Relaxed structures: P42/mnm SnO2(110) on P21/c Ag2SiS3(001)

2 cells of SnO2(110) on 1 of Ag2SiS3(001), with [001] along [100]; the film is strained by +2.8% and −1.6% in the plane and −0.7% along its normal. The learned potential PET-MAD placed the film on the substrate, for up to three pairs of terminations. DFT then relaxed up to 6 Å on each side of the interface, with the rest of the substrate held and the rest of the film rigid, and the same atoms of each slab alone.

The interface (16 Ag, 48 O, 24 S, 8 Si and 24 Sn atoms), relaxed in r2SCAN+rVV10:
120
Lattice="6.5875 0 0 0 6.6115 0 0 0 56" pbc="T T F"
Ag 4.303 3.221 6.554
S 6.163 1.689 6.714
S 2.569 4.848 6.688
Ag 0.416 3.919 7.555
S 3.099 1.187 8.345
Si 5.276 1.073 8.512
Si 3.235 5.642 8.507
S 5.388 5.536 8.781
Ag 1.721 2.577 9.929
S 5.896 2.011 10.283
S 2.267 4.996 10.263
Ag 4.195 3.529 11.421
Ag 0.806 0.223 11.452
S 2.739 1.676 12.548
S 5.68 5.317 12.6
Ag 3.27 5.88 13.08
S 6.185 2.176 14.04
Si 1.756 2.28 14.3
Si 6.295 4.332 14.337
S 1.866 4.436 14.597
Ag 4.781 0.731 15.557
S 2.371 1.294 16.037
S 5.312 4.935 16.089
Ag 3.855 3.083 17.216
Ag 0.658 6.388 17.185
S 5.789 1.629 18.312
S 2.142 4.6 18.364
Ag 6.32 4.037 18.844
S 2.647 1.13 19.805
Si 4.806 1.026 20.064
Si 2.757 5.585 20.102
S 4.916 5.482 20.361
Ag 1.243 2.574 21.321
S 5.421 2.011 21.801
S 1.774 4.982 21.853
Ag 3.708 3.529 22.949
Ag 0.318 0.223 22.98
S 2.286 1.661 24.091
S 5.183 5.305 24.109
Ag 2.848 5.929 24.671
S 5.713 2.121 25.535
Si 1.256 2.299 25.804
Si 5.802 4.263 25.813
S 1.375 4.46 26.014
S 1.794 1.606 27.714
S 4.977 4.676 27.701
Ag 3.436 6.493 27.678
Ag 6.58 6.553 27.881
O 3.34 6.469 30.132
O 0.042 6.487 30.156
O 1.692 1.934 31.315
O 4.982 1.938 31.276
O 1.688 4.402 31.273
O 4.985 4.404 31.313
Sn 1.699 6.476 31.317
Sn 4.976 6.474 31.323
Sn 0.043 3.167 31.52
Sn 3.336 3.172 31.521
O 0.044 6.474 32.715
O 3.336 6.474 32.717
O 0.043 3.169 33.507
O 3.336 3.171 33.508
O 1.69 1.149 34.778
O 4.982 1.15 34.775
Sn 1.69 3.169 34.822
Sn 4.983 3.17 34.822
O 1.69 5.189 34.775
O 4.982 5.19 34.777
Sn 0.043 6.475 34.752
Sn 3.336 6.475 34.755
O 0.043 3.17 36.064
O 3.336 3.17 36.064
O 0.043 6.474 36.818
O 3.336 6.474 36.818
O 1.689 1.897 38.107
O 4.983 1.897 38.107
Sn 0.042 3.17 38.109
Sn 3.336 3.17 38.109
O 1.689 4.442 38.11
O 4.983 4.442 38.11
Sn 1.69 6.475 38.109
Sn 4.983 6.475 38.109
O 0.043 6.476 39.399
O 3.336 6.476 39.399
O 0.043 3.168 40.153
O 3.336 3.168 40.153
O 1.689 1.136 41.445
O 4.983 1.136 41.445
Sn 1.69 3.17 41.444
Sn 4.983 3.17 41.444
O 1.689 5.203 41.443
O 4.983 5.203 41.443
Sn 0.042 6.475 41.444
Sn 3.336 6.475 41.444
O 0.043 3.17 42.735
O 3.336 3.17 42.735
O 0.043 6.474 43.489
O 3.336 6.474 43.489
Sn 1.689 6.474 44.723
Sn 4.983 6.474 44.723
O 1.688 1.882 44.763
O 4.982 1.882 44.763
Sn 0.041 3.167 44.815
Sn 3.334 3.167 44.815
O 1.688 4.454 44.766
O 4.982 4.454 44.766
O 0.042 6.475 46.029
O 3.336 6.475 46.029
O 0.042 3.167 46.848
O 3.336 3.167 46.848
Sn 0.04 6.472 48.013
Sn 3.334 6.472 48.013
O 1.687 1.08 48.279
O 4.981 1.08 48.279
Sn 1.686 3.167 48.296
Sn 4.98 3.167 48.296
O 1.688 5.251 48.271
O 4.982 5.251 48.271
O 0.039 3.171 49.431
O 3.333 3.171 49.431

The strained slab of P42/mnm SnO2(110) alone (48 O and 24 Sn atoms), relaxed in r2SCAN+rVV10:
72
Lattice="6.5875 0 0 0 6.6115 0 0 0 33.6" pbc="T T F"
O 0.041 6.476 7.146
O 3.335 6.475 7.146
O 1.689 1.947 8.32
O 4.983 1.947 8.32
O 1.689 4.394 8.32
O 4.982 4.394 8.32
Sn 1.688 6.476 8.28
Sn 4.982 6.476 8.28
Sn 0.042 3.171 8.568
Sn 3.336 3.17 8.568
O 0.042 6.477 9.733
O 3.336 6.476 9.733
O 0.042 3.171 10.544
O 3.336 3.171 10.544
O 1.69 1.154 11.813
O 4.983 1.154 11.813
O 1.69 5.188 11.813
O 4.983 5.188 11.813
Sn 0.043 6.477 11.759
Sn 3.336 6.477 11.759
Sn 1.69 3.171 11.854
Sn 4.983 3.171 11.854
O 0.043 3.172 13.088
O 3.337 3.172 13.088
O 0.043 6.476 13.842
O 3.336 6.476 13.842
O 1.689 1.899 15.131
O 4.983 1.899 15.131
Sn 0.042 3.172 15.133
Sn 3.336 3.172 15.133
O 1.689 4.444 15.134
O 4.983 4.444 15.134
Sn 1.69 6.477 15.133
Sn 4.983 6.477 15.133
O 0.043 6.478 16.423
O 3.337 6.478 16.423
O 0.043 3.171 17.177
O 3.336 3.171 17.177
O 1.689 1.138 18.469
O 4.983 1.138 18.469
Sn 1.69 3.172 18.468
Sn 4.983 3.172 18.468
O 1.689 5.205 18.466
O 4.983 5.205 18.466
Sn 0.042 6.477 18.468
Sn 3.336 6.477 18.468
O 0.043 3.172 19.759
O 3.337 3.172 19.759
O 0.043 6.476 20.512
O 3.336 6.476 20.512
Sn 1.689 6.476 21.747
Sn 4.983 6.476 21.747
O 1.688 1.884 21.787
O 4.982 1.884 21.787
Sn 0.041 3.17 21.839
Sn 3.335 3.17 21.839
O 1.688 4.455 21.79
O 4.982 4.455 21.79
O 0.042 6.477 23.052
O 3.336 6.477 23.052
O 0.042 3.169 23.872
O 3.336 3.169 23.872
Sn 0.04 6.474 25.037
Sn 3.334 6.474 25.037
O 1.687 1.082 25.302
O 4.981 1.082 25.302
Sn 1.687 3.169 25.32
Sn 4.98 3.169 25.32
O 1.688 5.253 25.295
O 4.982 5.253 25.295
O 0.039 3.173 26.455
O 3.333 3.173 26.455

The interface (16 Ag, 48 O, 24 S, 8 Si and 24 Sn atoms), relaxed in r2SCAN+rVV10:
120
Lattice="6.5875 0 0 0 6.6115 0 0 0 56" pbc="T T F"
Ag 1.052 6.537 6.621
S 6.018 1.668 6.697
S 2.569 4.672 6.841
Ag 0.326 3.821 7.628
S 3.085 1.165 8.402
Si 5.247 1.034 8.537
Si 3.2 5.605 8.608
S 5.347 5.491 8.85
Ag 1.731 2.574 9.993
S 5.893 2.005 10.287
S 2.252 4.991 10.381
Ag 0.806 0.223 11.51
Ag 4.195 3.529 11.479
S 2.739 1.676 12.607
S 5.68 5.317 12.659
Ag 3.27 5.88 13.139
S 6.185 2.176 14.099
Si 1.756 2.28 14.358
Si 6.295 4.332 14.396
S 1.866 4.436 14.655
Ag 4.781 0.731 15.616
S 2.371 1.294 16.096
S 5.312 4.935 16.147
Ag 0.658 6.388 17.244
Ag 3.855 3.083 17.275
S 5.789 1.629 18.371
S 2.142 4.6 18.423
Ag 6.32 4.037 18.903
S 2.647 1.13 19.863
Si 4.806 1.026 20.123
Si 2.757 5.585 20.16
S 4.916 5.482 20.419
Ag 1.243 2.574 21.38
S 5.421 2.011 21.86
S 1.774 4.982 21.912
Ag 0.318 0.223 23.039
Ag 3.708 3.529 23.008
S 2.26 1.655 24.038
S 5.232 5.307 24.28
Ag 2.81 5.865 24.631
S 5.732 2.192 25.646
Si 1.315 2.218 25.832
Si 5.878 4.333 26.034
S 1.471 4.378 26.174
Ag 4.3 0.573 26.97
S 1.92 1.131 27.491
S 5.071 4.969 27.868
Ag 3.417 3.163 28.002
O 3.13 2.343 30.082
O 6.381 2.309 30.059
O 1.462 0.216 31.183
O 4.738 0.214 31.182
Sn 1.44 2.29 31.199
O 1.458 4.368 31.213
Sn 4.773 2.292 31.258
O 4.742 4.364 31.289
Sn 6.392 5.598 31.42
Sn 3.1 5.598 31.461
O 3.094 2.264 32.633
O 6.408 2.274 32.65
O 3.097 5.612 33.439
O 6.4 5.613 33.416
O 1.455 1.007 34.717
O 4.75 1.007 34.704
Sn 3.1 2.29 34.667
Sn 6.398 2.292 34.676
O 1.456 3.582 34.698
O 4.749 3.58 34.691
Sn 1.452 5.601 34.744
Sn 4.752 5.599 34.739
O 3.102 5.599 35.984
O 6.396 5.599 35.984
O 3.102 2.291 36.738
O 6.396 2.291 36.738
O 1.455 0.258 38.03
O 4.749 0.258 38.03
Sn 1.455 2.292 38.029
Sn 4.749 2.292 38.029
O 1.455 4.326 38.027
O 4.748 4.326 38.027
Sn 3.102 5.598 38.029
Sn 6.395 5.598 38.029
O 3.102 2.293 39.32
O 6.396 2.293 39.32
O 3.102 5.597 40.073
O 6.396 5.597 40.073
O 1.455 1.02 41.363
O 4.748 1.02 41.363
Sn 3.102 2.292 41.364
Sn 6.395 2.292 41.364
O 1.455 3.564 41.366
O 4.749 3.564 41.366
Sn 1.455 5.598 41.364
Sn 4.749 5.598 41.364
O 3.102 5.599 42.655
O 6.396 5.599 42.655
O 3.102 2.291 43.409
O 6.396 2.291 43.409
Sn 1.455 2.29 44.643
Sn 4.748 2.29 44.643
O 1.453 0.27 44.686
O 4.747 0.27 44.686
O 1.454 4.311 44.683
O 4.747 4.311 44.683
Sn 3.1 5.596 44.735
Sn 6.394 5.596 44.735
O 3.102 2.292 45.949
O 6.395 2.292 45.949
O 3.101 5.595 46.768
O 6.395 5.595 46.768
Sn 3.099 2.288 47.933
Sn 6.393 2.288 47.933
O 1.454 1.068 48.191
O 4.748 1.068 48.191
O 1.453 3.509 48.199
O 4.747 3.509 48.199
Sn 1.452 5.595 48.217
Sn 4.746 5.595 48.217
O 3.098 5.599 49.351
O 6.392 5.599 49.351
